Relaxed structures from a DFT study of ClF3 adsorbed on Ru(0001), with a quarter layer of O in hcp hollows (2×2)

They can include metastable forms and reference structures, such as a clean host or a free molecule. Learned potentials proposed many of the starting structures, and made any amorphous part.

A slab (ClF3O4Ru64), relaxed in r2SCAN+rVV10 with the first 32 atoms held:
72
Lattice="10.788 0 0 -5.394 9.3427 0 0 0 28" pbc="T T F"
Ru 0 1.557 5
Ru 2.697 1.557 5
Ru 5.394 1.557 5
Ru 8.091 1.557 5
Ru -1.349 3.893 5
Ru 1.349 3.893 5
Ru 4.045 3.893 5
Ru 6.743 3.893 5
Ru -2.697 6.229 5
Ru 0 6.229 5
Ru 2.697 6.229 5
Ru 5.394 6.229 5
Ru -4.045 8.564 5
Ru -1.349 8.564 5
Ru 1.349 8.564 5
Ru 4.045 8.564 5
Ru 1.349 0.779 7.126
Ru 4.045 0.779 7.126
Ru 6.743 0.779 7.126
Ru 9.44 0.779 7.126
Ru 0 3.114 7.126
Ru 2.697 3.114 7.126
Ru 5.394 3.114 7.126
Ru 8.091 3.114 7.126
Ru -1.349 5.45 7.126
Ru 1.349 5.45 7.126
Ru 4.045 5.45 7.126
Ru 6.743 5.45 7.126
Ru -2.697 7.786 7.126
Ru 0 7.786 7.126
Ru 2.697 7.786 7.126
Ru 5.394 7.786 7.126
Ru 2.697 1.538 9.249
Ru 1.331 3.896 9.249
Ru 2.704 6.231 9.247
Ru -0.004 1.549 9.279
Ru 8.088 1.538 9.263
Ru 5.399 1.554 9.251
Ru -1.33 3.898 9.254
Ru 4.075 3.906 9.259
Ru 6.727 3.907 9.253
Ru -2.689 6.231 9.269
Ru 0 6.209 9.256
Ru 5.403 6.201 9.259
Ru -4.02 8.571 9.256
Ru -1.372 8.572 9.251
Ru 1.379 8.575 9.262
Ru 4.02 8.567 9.268
Ru 1.418 0.733 11.343
Ru 9.38 0.73 11.33
Ru 3.966 0.751 11.321
Ru 2.713 3.123 11.256
Ru 8.078 3.109 11.286
Ru 0.006 3.193 11.341
Ru 5.384 3.236 11.329
Ru -1.269 5.415 11.34
Ru 1.288 5.396 11.319
Ru 4.151 5.388 11.335
Ru 6.656 5.415 11.343
Ru 0.017 7.798 11.278
Ru 5.378 7.776 11.264
Ru -2.699 7.866 11.341
Ru 6.815 0.734 11.391
Ru 2.706 7.859 11.405
O 5.358 1.652 12.446
O -0.014 1.542 12.464
O 2.762 6.138 12.461
O -2.714 6.217 12.459
F 0.026 4.672 12.993
F -2.684 9.341 13.011
F 8.107 3.116 13.202
Cl 1.179 8.462 13.302

A slab (ClF3O4Ru64), relaxed in r2SCAN+rVV10 with the first 32 atoms held:
72
Lattice="10.788 0 0 -5.394 9.3427 0 0 0 28" pbc="T T F"
Ru 0 1.557 5
Ru 2.697 1.557 5
Ru 5.394 1.557 5
Ru 8.091 1.557 5
Ru -1.349 3.893 5
Ru 1.349 3.893 5
Ru 4.045 3.893 5
Ru 6.743 3.893 5
Ru -2.697 6.229 5
Ru 0 6.229 5
Ru 2.697 6.229 5
Ru 5.394 6.229 5
Ru -4.045 8.564 5
Ru -1.349 8.564 5
Ru 1.349 8.564 5
Ru 4.045 8.564 5
Ru 1.349 0.779 7.126
Ru 4.045 0.779 7.126
Ru 6.743 0.779 7.126
Ru 9.44 0.779 7.126
Ru 0 3.114 7.126
Ru 2.697 3.114 7.126
Ru 5.394 3.114 7.126
Ru 8.091 3.114 7.126
Ru -1.349 5.45 7.126
Ru 1.349 5.45 7.126
Ru 4.045 5.45 7.126
Ru 6.743 5.45 7.126
Ru -2.697 7.786 7.126
Ru 0 7.786 7.126
Ru 2.697 7.786 7.126
Ru 5.394 7.786 7.126
Ru 0.006 1.559 9.225
Ru 5.394 1.557 9.224
Ru -2.692 6.226 9.211
Ru 2.699 6.223 9.225
Ru 2.702 1.532 9.27
Ru 8.095 1.546 9.273
Ru -1.333 3.896 9.271
Ru 1.327 3.905 9.268
Ru 4.07 3.902 9.27
Ru 6.729 3.9 9.271
Ru 0.005 6.213 9.271
Ru 5.397 6.211 9.27
Ru -4.029 8.57 9.27
Ru -1.362 8.572 9.271
Ru 1.36 8.566 9.273
Ru 4.036 8.57 9.271
Ru 1.447 0.74 11.344
Ru 3.954 0.744 11.342
Ru 2.697 3.114 11.275
Ru 8.091 3.135 11.306
Ru 0.015 3.212 11.342
Ru 5.378 3.212 11.342
Ru -1.258 5.398 11.343
Ru 1.271 5.389 11.342
Ru 4.129 5.385 11.343
Ru 6.658 5.402 11.341
Ru -0.018 7.776 11.306
Ru 5.412 7.776 11.303
Ru -2.697 7.883 11.341
Ru 6.796 0.748 11.353
Ru 9.39 0.751 11.354
Ru 2.696 7.842 11.353
O -2.692 6.226 12.438
O 0.062 1.587 12.457
O 5.338 1.59 12.46
O 2.702 6.16 12.457
F 8.087 3.189 13.221
F 5.457 7.749 13.218
F -0.067 7.752 13.221
Cl 2.7 9.341 13.274

A slab (ClF3O4Ru64), relaxed in r2SCAN+rVV10 with the first 32 atoms held:
72
Lattice="10.788 0 0 -5.394 9.3427 0 0 0 28" pbc="T T F"
Ru 0 1.557 5
Ru 2.697 1.557 5
Ru 5.394 1.557 5
Ru 8.091 1.557 5
Ru -1.349 3.893 5
Ru 1.349 3.893 5
Ru 4.045 3.893 5
Ru 6.743 3.893 5
Ru -2.697 6.229 5
Ru 0 6.229 5
Ru 2.697 6.229 5
Ru 5.394 6.229 5
Ru -4.045 8.564 5
Ru -1.349 8.564 5
Ru 1.349 8.564 5
Ru 4.045 8.564 5
Ru 1.349 0.779 7.126
Ru 4.045 0.779 7.126
Ru 6.743 0.779 7.126
Ru 9.44 0.779 7.126
Ru 0 3.114 7.126
Ru 2.697 3.114 7.126
Ru 5.394 3.114 7.126
Ru 8.091 3.114 7.126
Ru -1.349 5.45 7.126
Ru 1.349 5.45 7.126
Ru 4.045 5.45 7.126
Ru 6.743 5.45 7.126
Ru -2.697 7.786 7.126
Ru 0 7.786 7.126
Ru 2.697 7.786 7.126
Ru 5.394 7.786 7.126
Ru 0.006 1.557 9.218
Ru 5.4 1.554 9.21
Ru -2.687 6.223 9.218
Ru 2.701 6.224 9.218
Ru 2.703 1.53 9.276
Ru 8.096 1.529 9.276
Ru -1.323 3.907 9.27
Ru 1.322 3.909 9.273
Ru 4.072 3.902 9.276
Ru 6.717 3.9 9.258
Ru 0.001 6.199 9.27
Ru 5.393 6.206 9.265
Ru -4.027 8.576 9.265
Ru -1.367 8.583 9.258
Ru 1.376 8.574 9.276
Ru 4.029 8.574 9.275
Ru 2.692 3.117 11.273
Ru 8.092 3.122 11.266
Ru 6.67 5.393 11.332
Ru -0.006 7.781 11.266
Ru 5.414 7.774 11.3
Ru -2.684 7.877 11.333
Ru 1.442 0.74 11.358
Ru 3.97 0.733 11.358
Ru 6.827 0.73 11.362
Ru 9.358 0.742 11.359
Ru -0.006 3.209 11.365
Ru 5.396 3.203 11.358
Ru -1.282 5.412 11.371
Ru 1.264 5.409 11.365
Ru 4.126 5.388 11.358
Ru 2.689 7.875 11.358
O 0.015 1.556 12.471
O 5.394 1.557 12.483
O 2.706 6.216 12.471
O -2.761 6.266 12.584
F 5.503 7.724 13.348
Cl -3.677 6.793 14.432
F -2.416 6.062 15.256
F 6.379 7.214 15.905

A slab (ClF3O4Ru64), relaxed in rev-vdW-DF2 with the first 32 atoms held:
72
Lattice="10.8452 0 0 -5.4226 9.3922 0 0 0 28.1484" pbc="T T F"
Ru 0 1.565 5.027
Ru 2.711 1.565 5.027
Ru 5.423 1.565 5.027
Ru 8.134 1.565 5.027
Ru -1.356 3.914 5.027
Ru 1.356 3.914 5.027
Ru 4.066 3.914 5.027
Ru 6.779 3.914 5.027
Ru -2.711 6.262 5.027
Ru 0 6.262 5.027
Ru 2.711 6.262 5.027
Ru 5.423 6.262 5.027
Ru -4.066 8.609 5.027
Ru -1.356 8.609 5.027
Ru 1.356 8.609 5.027
Ru 4.066 8.609 5.027
Ru 1.356 0.783 7.164
Ru 4.066 0.783 7.164
Ru 6.779 0.783 7.164
Ru 9.49 0.783 7.164
Ru 0 3.131 7.164
Ru 2.711 3.131 7.164
Ru 5.423 3.131 7.164
Ru 8.134 3.131 7.164
Ru -1.356 5.479 7.164
Ru 1.356 5.479 7.164
Ru 4.066 5.479 7.164
Ru 6.779 5.479 7.164
Ru -2.711 7.827 7.164
Ru 0 7.827 7.164
Ru 2.711 7.827 7.164
Ru 5.423 7.827 7.164
Ru 2.718 1.544 9.32
Ru 0.008 1.565 9.261
Ru 5.422 1.558 9.258
Ru 8.135 1.552 9.319
Ru -1.34 3.918 9.316
Ru 1.337 3.926 9.317
Ru 4.087 3.92 9.323
Ru 6.768 3.917 9.319
Ru 0.007 6.235 9.317
Ru -2.704 6.263 9.28
Ru 2.708 6.26 9.262
Ru 5.425 6.253 9.322
Ru -4.052 8.614 9.318
Ru -1.377 8.625 9.316
Ru 1.38 8.62 9.319
Ru 4.055 8.614 9.319
Ru 2.697 3.123 11.339
Ru -0.003 7.826 11.334
Ru 1.453 0.746 11.407
Ru 3.992 0.746 11.411
Ru 6.853 0.723 11.406
Ru 9.403 0.736 11.401
Ru 8.151 3.121 11.367
Ru 0.015 3.226 11.405
Ru 5.399 3.199 11.424
Ru -1.254 5.441 11.407
Ru 1.283 5.435 11.409
Ru 4.12 5.424 11.428
Ru 6.724 5.448 11.43
Ru -2.693 7.928 11.407
Ru 2.693 7.918 11.404
Ru 5.42 7.851 11.369
O 5.433 1.504 12.544
O 0.002 1.563 12.509
O -2.64 6.295 12.515
O 2.662 6.296 12.543
F 8.21 3.068 13.281
F 5.386 7.943 13.279
Cl 5.485 4.729 13.358
F 6.435 5.442 14.951

A slab (ClF3O4Ru64), relaxed in vdW-DF2 with the first 32 atoms held:
72
Lattice="11.1785 0 0 -5.5893 9.6809 0 0 0 29.0136" pbc="T T F"
Ru 0 1.613 5.181
Ru 2.795 1.613 5.181
Ru 5.589 1.613 5.181
Ru 8.384 1.613 5.181
Ru -1.398 4.034 5.181
Ru 1.398 4.034 5.181
Ru 4.191 4.034 5.181
Ru 6.987 4.034 5.181
Ru -2.795 6.455 5.181
Ru 0 6.455 5.181
Ru 2.795 6.455 5.181
Ru 5.589 6.455 5.181
Ru -4.191 8.874 5.181
Ru -1.398 8.874 5.181
Ru 1.398 8.874 5.181
Ru 4.191 8.874 5.181
Ru 1.398 0.807 7.384
Ru 4.191 0.807 7.384
Ru 6.987 0.807 7.384
Ru 9.782 0.807 7.384
Ru 0 3.227 7.384
Ru 2.795 3.227 7.384
Ru 5.589 3.227 7.384
Ru 8.384 3.227 7.384
Ru -1.398 5.647 7.384
Ru 1.398 5.647 7.384
Ru 4.191 5.647 7.384
Ru 6.987 5.647 7.384
Ru -2.795 8.068 7.384
Ru 0 8.068 7.384
Ru 2.795 8.068 7.384
Ru 5.589 8.068 7.384
Ru 0.011 1.616 9.594
Ru 2.801 1.6 9.591
Ru 5.592 1.612 9.564
Ru 8.388 1.586 9.606
Ru -1.367 4.044 9.594
Ru 1.378 4.034 9.595
Ru 4.224 4.047 9.605
Ru 6.963 4.047 9.598
Ru -0.005 6.442 9.594
Ru 2.79 6.446 9.553
Ru 5.589 6.436 9.597
Ru -2.784 6.46 9.599
Ru -4.177 8.879 9.594
Ru -1.407 8.883 9.589
Ru 1.419 8.884 9.611
Ru 4.174 8.88 9.604
Ru 1.487 0.779 11.743
Ru 4.123 0.787 11.736
Ru 2.812 3.246 11.67
Ru 8.367 3.222 11.664
Ru 1.362 5.611 11.717
Ru 6.896 5.575 11.75
Ru 0.017 8.072 11.714
Ru 5.577 8.057 11.697
Ru -2.791 8.163 11.744
Ru 7.097 0.766 11.764
Ru 9.68 0.767 11.751
Ru 0.004 3.321 11.771
Ru 5.591 3.337 11.758
Ru -1.308 5.578 11.764
Ru 4.302 5.568 11.759
Ru 2.798 8.189 11.763
O -2.829 6.438 12.841
O -0.021 1.587 12.86
O 5.63 1.648 12.873
O 2.839 6.449 12.851
F 2.777 0.037 13.454
F -0.461 4.54 13.528
F 5.573 8.051 13.66
Cl 0.113 8.068 14.049

A slab (ClF3O4Ru64), relaxed in rev-vdW-DF2 with the first 32 atoms held:
72
Lattice="10.8452 0 0 -5.4226 9.3922 0 0 0 28.1484" pbc="T T F"
Ru 0 1.565 5.027
Ru 2.711 1.565 5.027
Ru 5.423 1.565 5.027
Ru 8.134 1.565 5.027
Ru -1.356 3.914 5.027
Ru 1.356 3.914 5.027
Ru 4.066 3.914 5.027
Ru 6.779 3.914 5.027
Ru -2.711 6.262 5.027
Ru 0 6.262 5.027
Ru 2.711 6.262 5.027
Ru 5.423 6.262 5.027
Ru -4.066 8.609 5.027
Ru -1.356 8.609 5.027
Ru 1.356 8.609 5.027
Ru 4.066 8.609 5.027
Ru 1.356 0.783 7.164
Ru 4.066 0.783 7.164
Ru 6.779 0.783 7.164
Ru 9.49 0.783 7.164
Ru 0 3.131 7.164
Ru 2.711 3.131 7.164
Ru 5.423 3.131 7.164
Ru 8.134 3.131 7.164
Ru -1.356 5.479 7.164
Ru 1.356 5.479 7.164
Ru 4.066 5.479 7.164
Ru 6.779 5.479 7.164
Ru -2.711 7.827 7.164
Ru 0 7.827 7.164
Ru 2.711 7.827 7.164
Ru 5.423 7.827 7.164
Ru 2.715 1.541 9.316
Ru 0.005 1.566 9.275
Ru 5.424 1.565 9.273
Ru 8.137 1.557 9.322
Ru -1.343 3.917 9.319
Ru 1.335 3.925 9.314
Ru 4.09 3.923 9.315
Ru 6.766 3.921 9.318
Ru 0.004 6.249 9.319
Ru 5.426 6.247 9.318
Ru -2.707 6.259 9.26
Ru 2.713 6.257 9.275
Ru -4.053 8.615 9.318
Ru -1.368 8.617 9.318
Ru 1.365 8.611 9.322
Ru 4.059 8.614 9.32
Ru 2.712 3.131 11.334
Ru 1.453 0.745 11.402
Ru 3.976 0.75 11.4
Ru 6.829 0.754 11.411
Ru 9.443 0.757 11.411
Ru 0.015 3.227 11.4
Ru 5.405 3.226 11.4
Ru 8.134 3.151 11.374
Ru -1.267 5.428 11.4
Ru 1.28 5.418 11.4
Ru 4.148 5.413 11.402
Ru 6.695 5.432 11.398
Ru -0.018 7.817 11.374
Ru 5.44 7.817 11.371
Ru -2.712 7.923 11.398
Ru 2.71 7.88 11.411
O 0.065 1.597 12.523
O 5.364 1.6 12.527
O 2.716 6.189 12.523
O -2.707 6.259 12.503
F 8.13 3.203 13.299
F -0.064 7.795 13.299
F 5.483 7.792 13.297
Cl 2.714 9.391 13.331

A slab (ClF3O4Ru64), relaxed in vdW-DF2 with the first 32 atoms held:
72
Lattice="11.1785 0 0 -5.5893 9.6809 0 0 0 29.0136" pbc="T T F"
Ru 0 1.613 5.181
Ru 2.795 1.613 5.181
Ru 5.589 1.613 5.181
Ru 8.384 1.613 5.181
Ru -1.398 4.034 5.181
Ru 1.398 4.034 5.181
Ru 4.191 4.034 5.181
Ru 6.987 4.034 5.181
Ru -2.795 6.455 5.181
Ru 0 6.455 5.181
Ru 2.795 6.455 5.181
Ru 5.589 6.455 5.181
Ru -4.191 8.874 5.181
Ru -1.398 8.874 5.181
Ru 1.398 8.874 5.181
Ru 4.191 8.874 5.181
Ru 1.398 0.807 7.384
Ru 4.191 0.807 7.384
Ru 6.987 0.807 7.384
Ru 9.782 0.807 7.384
Ru 0 3.227 7.384
Ru 2.795 3.227 7.384
Ru 5.589 3.227 7.384
Ru 8.384 3.227 7.384
Ru -1.398 5.647 7.384
Ru 1.398 5.647 7.384
Ru 4.191 5.647 7.384
Ru 6.987 5.647 7.384
Ru -2.795 8.068 7.384
Ru 0 8.068 7.384
Ru 2.795 8.068 7.384
Ru 5.589 8.068 7.384
Ru -2.791 6.452 9.535
Ru 0.002 1.613 9.557
Ru 2.798 1.585 9.602
Ru 5.592 1.612 9.555
Ru 8.387 1.606 9.611
Ru -1.383 4.039 9.609
Ru 1.373 4.048 9.6
Ru 4.219 4.045 9.602
Ru 6.973 4.043 9.606
Ru 0.003 6.439 9.609
Ru 5.593 6.438 9.607
Ru 2.796 6.453 9.556
Ru -4.176 8.88 9.607
Ru -1.412 8.882 9.606
Ru 1.406 8.875 9.61
Ru 4.184 8.879 9.608
Ru 2.796 3.226 11.671
Ru 8.383 3.25 11.713
Ru -0.02 8.057 11.713
Ru 5.609 8.056 11.711
Ru 1.51 0.764 11.754
Ru 4.087 0.769 11.751
Ru 7.049 0.771 11.759
Ru 9.725 0.775 11.759
Ru 0.018 3.338 11.751
Ru 5.57 3.337 11.751
Ru -1.291 5.586 11.755
Ru 1.31 5.576 11.751
Ru 4.286 5.571 11.754
Ru 6.888 5.591 11.751
Ru 2.794 8.132 11.759
Ru -2.795 8.181 11.752
O -2.79 6.451 12.833
O 0.07 1.648 12.859
O 5.528 1.649 12.863
O 2.8 6.377 12.859
F 8.385 3.307 13.68
F -0.069 8.027 13.68
F 5.657 8.028 13.679
Cl 2.798 9.679 13.781
